Relaxed structures: amorphous Fe78Co12B10

A learned potential made each cell by melting and quenching, and DFT then relaxed it at 0 K.

A cell of the glass, with its volume free (10 B, 12 Co and 78 Fe atoms), relaxed in r2SCAN:
100
Lattice="10.4078 0 0 0 10.4078 0 0 0 10.4078" pbc="T T T"
Fe 3.691 6.632 0.008
Fe 3.868 0.092 0.147
B 1.232 6.621 0.246
Fe 8.623 2.776 0.313
Fe 7.797 7.806 0.254
Co 2.201 1.853 0.672
Fe 7.967 10.337 0.71
Fe 10.183 0.953 0.77
Fe 10.061 8.785 0.84
Fe 4.342 2.714 0.988
Fe 2.347 4.921 1.131
Fe 6.635 3.875 1.232
Fe 0.437 3.234 1.404
Fe 9.829 6.49 1.402
Fe 5.771 6.724 1.351
Fe 3.831 8.566 1.733
Co 5.948 9.446 1.741
B 7.789 6.228 1.816
Fe 1.609 9.877 1.777
Fe 6.198 1.406 2.009
B 3.764 6.401 2.052
Fe 1.881 7.247 2.106
Fe 8.804 4.425 2.178
Co 3.475 0.686 2.432
Fe 4.689 4.651 2.549
Fe 7.938 8.245 2.544
Co 8.571 2.019 2.558
Fe 9.548 10.248 2.82
Fe 2.655 3.106 2.903
Fe 0.93 1.416 3.017
Fe 0.637 5.036 3.193
Fe 0.086 8.181 3.287
B 10.152 3.093 3.386
Co 6.545 3.494 3.496
Fe 6.676 5.809 3.588
Fe 7.294 10.399 3.587
Co 4.773 2.119 3.742
Fe 8.946 6.4 3.803
Fe 4.352 7.38 3.782
Fe 2.907 5.464 3.864
Fe 2.544 9.116 4.005
Fe 4.889 10.083 3.993
Fe 8.638 3.879 4.544
Fe 2.608 1.273 4.731
Fe 9.529 1.493 4.737
Fe 6.391 8.096 4.725
Fe 1.377 6.929 4.766
Fe 8.639 8.95 4.833
Fe 6.94 1.797 5.072
Fe 1.041 3.275 5.128
Fe 3.833 3.601 5.12
Fe 0.509 9.838 5.191
B 9.908 7.479 5.361
Co 10.118 5.192 5.632
Fe 5.077 5.768 5.626
Fe 7.839 6.573 5.97
Co 6.753 4.003 6.057
Co 6.275 10.106 6.087
Fe 3.216 7.312 6.217
Fe 3.858 9.541 6.22
Fe 4.464 1.456 6.321
B 2.187 0.309 6.445
Fe 2.504 5.038 6.526
Fe 8.534 0.314 6.591
B 7.556 8.646 6.642
Fe 8.867 2.893 6.789
Fe 0.39 1.145 6.972
Fe 0.498 6.703 7.02
Fe 2.449 2.541 7.125
Fe 9.549 8.601 7.125
Fe 5.655 7.92 7.216
Fe 4.712 3.79 7.386
Fe 1.543 8.838 7.411
Fe 6.546 1.705 7.537
Fe 0.62 4.03 7.698
Fe 8.888 5.223 7.77
Fe 6.471 5.507 7.831
Fe 4.233 6.075 8.11
Co 5.032 10.326 8.255
Fe 2.556 0.347 8.444
Fe 7.784 7.415 8.37
Co 3.637 8.417 8.549
Fe 7.369 9.777 8.531
Fe 1.974 6.394 8.718
Fe 8.674 1.408 8.81
Co 7.139 3.51 8.829
B 9.276 3.52 8.885
Fe 4.183 2.087 8.984
Fe 10.225 9.946 9.008
Fe 2.757 4.084 9.16
Fe 0.611 2.205 9.282
Fe 10.065 7.238 9.265
B 6.051 6.612 9.57
Fe 5.175 4.638 9.896
Fe 5.56 8.647 9.921
Fe 6.27 1.371 10.004
Fe 0.133 4.846 10.021
Fe 7.968 5.406 10.149
Fe 1.933 8.564 10.082
B 1.457 0.174 10.206

A cell of the glass, with its volume free (10 B, 12 Co and 78 Fe atoms), relaxed in r2SCAN:
100
Lattice="10.4074 0 0 0 10.4074 0 0 0 10.4074" pbc="T T T"
Co 8.186 2.416 0.039
Co 7.353 4.593 0.069
Co 6.284 6.597 0.153
Fe 8.699 7.039 0.174
Fe 9.648 4.7 0.254
Fe 4.984 8.47 0.287
Fe 5.327 0.403 0.435
Fe 0.954 8.767 0.435
Fe 9.317 0.168 0.512
Fe 1.199 6.174 0.529
Fe 1.684 3.604 0.612
Fe 5.849 2.737 0.809
Fe 1.238 0.902 1.03
Fe 7.291 9.004 1.135
Fe 3.511 6.768 1.594
Fe 3.515 1.452 1.74
Fe 9.982 2.642 1.667
Fe 3.307 9.376 1.657
Fe 5.814 5.005 1.821
Fe 7.479 1.083 1.943
Fe 3.706 3.824 2.026
Co 9.585 7.928 2.036
B 0.119 9.69 2.212
Fe 7.931 3.646 2.319
Fe 5.615 7.514 2.431
B 8.725 9.746 2.534
Fe 10.224 5.004 2.552
Co 2.077 5.293 2.632
Fe 7.938 6.051 2.608
Fe 1.407 7.815 2.824
Fe 5.455 10.103 2.911
Fe 1.637 2.596 3.083
Fe 9.805 0.954 3.209
Co 5.443 2.805 3.187
Fe 1.796 10.254 3.275
Fe 7.644 8.175 3.438
Fe 4.522 5.609 3.633
Fe 3.724 8.629 3.952
Fe 3.794 1.156 4.072
Fe 7.492 2.311 4.237
Fe 9.941 3.02 4.381
Fe 6.612 4.698 4.352
B 8.897 4.834 4.351
Fe 10.032 6.843 4.366
Fe 7.449 10.309 4.366
Co 3.274 3.842 4.504
Fe 9.746 9.294 4.491
B 5.786 1.184 4.627
Fe 2.549 6.605 4.612
Fe 0.928 4.822 4.755
Fe 5.732 7.39 4.823
Fe 1.109 0.945 5.182
B 1.551 2.933 5.221
B 2.884 10.139 5.249
B 7.811 8.395 5.419
Fe 1.406 8.67 5.446
Fe 7.91 6.33 5.465
Fe 9.099 1.149 5.663
Fe 5.257 3.071 5.761
Fe 4.928 10.136 5.889
Fe 4.244 5.719 6.136
Fe 8.098 3.429 6.249
Fe 3.122 1.901 6.27
Fe 9.762 5.186 6.533
Fe 6.782 1.341 6.567
Fe 3.511 8.027 6.578
Fe 2.32 4.22 6.733
Co 1.293 6.52 6.653
Fe 9.538 7.805 6.73
Fe 6.444 5.122 6.927
Fe 8.04 9.737 6.881
Co 0.044 10.092 6.898
Fe 0.294 2.652 6.958
Fe 6.34 7.956 6.961
Fe 2.563 10.293 7.313
B 6.157 10.028 7.63
Fe 4.459 3.937 8.014
Fe 8.895 1.394 8.136
Co 1.372 8.466 8.133
Fe 4.737 1.278 8.157
Co 2.703 5.991 8.387
Fe 7.864 6.33 8.405
Fe 2.178 2.184 8.515
Fe 6.635 2.969 8.508
Fe 8.834 4.006 8.482
Fe 4.992 6.723 8.451
Fe 4.537 9.229 8.458
Fe 0.801 4.471 8.683
Fe 10.382 6.674 8.818
Fe 0.681 0.235 9.026
B 6.088 5.054 9.01
Fe 9.32 8.951 9.003
Fe 6.936 8.577 9.135
B 2.728 4.088 9.152
Fe 7.052 0.573 9.26
Fe 0.002 2.396 9.683
Fe 2.895 7.772 9.774
Fe 3.01 0.024 9.867
Co 3.815 2.513 10.07
Fe 4.192 5.12 10.255

A cell of the glass, with its volume free (10 B, 12 Co and 78 Fe atoms), relaxed in r2SCAN:
100
Lattice="10.3992 0 0 0 10.3992 0 0 0 10.3992" pbc="T T T"
Fe 4.684 2.785 0.006
Fe 8.238 1.385 0.205
Co 3.873 5.364 0.167
B 1.778 5.226 0.442
Fe 4.204 8.887 0.461
Co 0.419 1.927 0.604
Fe 8.883 3.936 0.552
Fe 10.262 6.16 0.582
Fe 2.281 7.426 0.552
Fe 5.686 0.606 0.702
Fe 6.203 4.731 0.757
B 8.279 9.613 0.873
Fe 2.506 3.35 1.035
Co 0.177 8.705 0.96
Fe 3.229 1.018 1.296
Co 7.688 6.305 1.489
Fe 6.621 8.554 1.671
Fe 6.692 2.715 1.832
Fe 9.772 0.266 1.932
Fe 4.761 6.797 1.948
Co 1.999 9.605 1.945
Fe 0.584 4.273 2.183
Fe 4.555 4.159 2.286
B 7.852 4.341 2.306
Fe 2.529 5.677 2.296
Co 8.931 8.149 2.344
Fe 7.334 0.456 2.426
Fe 9.147 2.633 2.526
Fe 4.696 9.71 2.706
Fe 0.675 7.194 2.779
Co 4.811 1.779 2.942
Fe 1.188 1.67 2.958
Fe 6.385 5.412 3.26
Fe 9.225 5.583 3.28
Fe 2.949 7.939 3.313
B 7.51 7.228 3.394
Fe 2.697 3.613 3.572
Fe 0.39 9.462 3.757
Co 5.585 7.909 4.041
Co 2.887 0.311 4.051
Fe 9.189 1.029 4.226
Fe 7.651 9.326 4.166
Fe 3.956 5.849 4.296
Fe 6.814 1.759 4.439
Fe 8.001 3.763 4.457
Fe 1.237 5.722 4.647
Fe 0.322 3.301 4.705
Fe 5.432 3.818 4.704
B 3.864 9.136 4.713
Fe 9.314 7.547 4.825
B 2.223 2.179 4.93
Fe 5.475 10.32 4.92
Fe 7.029 6.478 5.283
Fe 0.933 0.72 5.459
Fe 4.256 1.912 5.531
Fe 1.886 8.599 5.497
Fe 9.436 5.17 5.824
B 7.57 0.458 5.876
Fe 3.033 3.997 5.868
Fe 9.412 9.724 5.967
Fe 4.542 8.012 6.236
Fe 9.244 2.144 6.302
Fe 7.036 8.758 6.414
Fe 4.983 5.659 6.495
Fe 2.666 6.329 6.601
B 8.515 6.804 6.729
Fe 3.276 0.017 6.792
B 5.017 3.681 6.765
Fe 0.397 7.228 6.807
Fe 6.715 2.408 6.869
Fe 7.314 4.739 6.941
Fe 1.852 2.233 7.046
Fe 0.898 4.486 7.111
Fe 5.766 0.236 7.234
Fe 0.753 9.925 7.611
Fe 8.886 8.476 7.941
Fe 8.171 0.658 7.95
Fe 4.471 2.187 7.989
Fe 6.74 6.966 7.964
Fe 2.573 8.371 8.124
Fe 8.963 3.532 8.281
Fe 3.106 4.189 8.415
Fe 9.588 5.936 8.391
Fe 5.038 8.711 8.408
Fe 0.044 1.632 8.612
Co 4.08 6.614 8.555
Fe 5.497 4.682 8.697
Fe 1.67 6.083 8.922
B 6.197 1.121 9.024
Co 0.425 8.011 9.183
Co 4.166 0.278 9.319
Fe 2.383 1.935 9.381
Fe 6.941 2.975 9.417
Fe 7.719 5.417 9.539
Fe 6.981 9.542 9.516
Fe 0.692 3.901 9.677
Fe 9.623 10.061 9.715
Fe 1.832 10.029 9.972
Fe 5.851 7.031 10.188
Fe 8.469 7.723 10.186

A cell of the glass, with its volume free (10 B, 12 Co and 78 Fe atoms), relaxed in r2SCAN:
100
Lattice="10.404 0 0 0 10.404 0 0 0 10.404" pbc="T T T"
Co 1.173 9.001 0.046
Co 8.253 7.09 0.186
B 4.028 1.319 0.359
B 4.636 2.921 0.418
Fe 5.291 10.055 0.399
Fe 6.61 1.762 0.622
Fe 6.296 5.937 0.571
B 1.767 4.256 0.721
Fe 7.958 9.601 0.776
Fe 8.146 3.514 0.859
Fe 10.035 5.099 0.907
Fe 0.438 2.589 1.08
Fe 1.669 6.493 1.073
Co 5.938 8.12 1.354
Fe 3.291 8.591 1.375
Fe 2.463 0.535 1.514
Fe 9.978 7.949 1.475
Fe 0.082 0.016 1.617
Fe 4.174 6.454 1.721
Fe 3.127 3.088 1.98
Fe 5.489 4.118 2.017
B 1.353 8.676 2.036
Co 8.75 1.335 2.248
Fe 4.984 1.49 2.26
Co 7.699 5.172 2.547
Fe 7.928 7.642 2.485
Fe 1.427 4.605 2.712
B 8.78 9.605 2.742
Fe 6.836 10.341 2.691
Fe 9.564 3.53 3.002
Fe 4.583 9.6 3.131
Fe 9.861 6.081 3.177
Fe 7.166 2.675 3.312
Fe 1.034 1.979 3.402
Fe 1.608 7.079 3.431
Fe 5.829 7.038 3.585
Fe 2.062 9.707 3.6
Fe 3.748 5.292 3.727
Fe 3.322 1.293 3.905
Co 10.232 8.878 3.868
B 2.642 3.409 3.991
Fe 4.844 3.042 4.236
B 7.938 6.432 4.209
Fe 3.652 7.839 4.412
Fe 5.844 0.782 4.62
Fe 7.837 8.633 4.607
Fe 8.642 0.484 4.726
Fe 6.316 4.86 4.666
Fe 0.89 4.42 5.036
Fe 8.699 4.614 4.988
Fe 9.869 2.465 5.31
Co 9.874 6.799 5.415
Fe 2.365 6.226 5.627
Fe 1.478 8.435 5.596
Fe 5.553 8.857 5.58
Fe 0.706 0.371 5.689
Fe 2.192 2.292 5.715
Fe 3.354 10.065 5.711
Fe 7.377 2.675 5.783
Co 3.552 4.227 5.813
Fe 4.873 6.358 6.009
Fe 7.236 6.815 6.12
Fe 4.497 1.725 6.386
Fe 9.607 8.893 6.492
Fe 6.616 0.86 6.955
B 1.809 4.646 7.064
Co 7.409 9.152 7.117
B 9.072 3.073 7.159
Fe 5.454 3.821 7.164
Fe 7.629 4.697 7.218
Fe 10.044 4.915 7.245
Fe 3.432 8.081 7.171
Fe 1.024 6.816 7.411
Fe 9.203 0.924 7.484
Fe 0.814 2.728 7.511
B 5.675 7.834 7.459
Fe 2.558 0.93 7.722
Co 8.726 7.024 7.928
Fe 3.207 3.311 7.992
Fe 3.467 5.711 7.959
Fe 1.222 9.234 7.967
Fe 4.995 9.78 8.027
Fe 5.964 6.008 8.421
Fe 7.51 2.595 8.55
Fe 4.942 1.736 8.902
Co 7.076 0.259 9.124
Fe 9.29 9.255 9.145
Fe 1.323 4.842 9.201
Fe 9.79 3.152 9.282
Fe 6.838 8.316 9.262
Fe 8.375 5.148 9.439
Fe 2.397 7.367 9.386
Fe 0.758 0.826 9.471
Fe 10.394 6.967 9.541
Fe 4.651 7.683 9.611
Fe 3.162 10.028 9.608
Co 5.977 3.952 9.666
Fe 2.481 2.49 9.994
Fe 8.938 1.214 10.267
Fe 3.729 4.869 10.306
